Crystal record: ScSiSe3 (P-31m)

ScSiSe3 was built from ScSiTe3 (P-31m; itself a constructed crystal) by replacing Te by Se.

The geometry is from HSE06+D3 (VASP, 450 eV cutoff) under symmetry constraints. Values from r2SCAN+D3(BJ) (our DFT code) and r2SCAN+D3(BJ)+SOC (our DFT code) follow a separate relaxation.

Computing times, on virtual CPUs of a shared AMD EPYC server
Method | k-points | One run
HSE06+D3 (VASP) | 2×2×2 | not given
r2SCAN+D3(BJ) (our DFT code) | 5×5×4 | 41 s on 1 CPU
r2SCAN+D3(BJ)+SOC (our DFT code) | 5×5×4 | 52 s on 2 CPUs
SCAN+rVV10 (VASP) | 5×5×4 | not given
DD-PBE0 (VASP) | 3×3×2 | not given
One run is the wall time to compute the 10-atom cell from scratch, at fixed geometry with those k-points, plus any analysis of its bands, orbitals and charges, which differs between methods. One run of DD-PBE0 (VASP) leaves out the run for its permittivity. Semilocal runs correct the energies, forces and stresses of HSE06+D3 (VASP) for a coarse k-mesh, and a single run's time leaves them out.

HSE06+D3 (VASP): In tests on layered crystals, this functional mostly had a layer's own lattice within 1%, but put the layers 2 to 3% too far apart. The HSE06+D3 k-mesh is coarse, which can put its gap about 0.1 eV off.

The crystal is trigonal (P-31m). Its primitive cell in extended XYZ format, in Å:
10
Lattice="6.4675 0 0 -3.2338 5.6011 0 0 0 6.8725" pbc="T T T"
Si 0 0 1.119
Si 0 0 5.753
Sc 0 3.734 0
Sc 3.234 1.867 0
Se 2.198 0 1.72
Se 4.269 0 5.152
Se -1.099 1.904 1.72
Se -2.135 3.697 5.152
Se 2.135 3.697 1.72
Se 1.099 1.904 5.152

At 0 K, rVV10 in our DFT code finds no imaginary vibration at the zone centre.

Band gap (eV): HSE06+D3 gives 2.01, r2SCAN+D3(BJ) gives 1.39, r2SCAN+D3(BJ)+SOC gives 1.38
Formation energy (eV/atom): r2SCAN+D3(BJ) gives −1.227, r2SCAN+D3(BJ)+SOC gives −1.225
Volume per atom (Å³): HSE06+D3 gives 24.90, r2SCAN+D3(BJ) gives 24.26, r2SCAN+D3(BJ)+SOC gives 24.26
Bulk modulus (GPa): HSE06+D3 gives 24, r2SCAN+D3(BJ) gives 31
Harmonic-mean hole mass (m_e): r2SCAN+D3(BJ) gives 1.54, r2SCAN+D3(BJ)+SOC gives 1.55

The machine-learned potential PET-OMAD-S+D3(BJ) disagrees on the volume per atom, giving 22.09 Å³.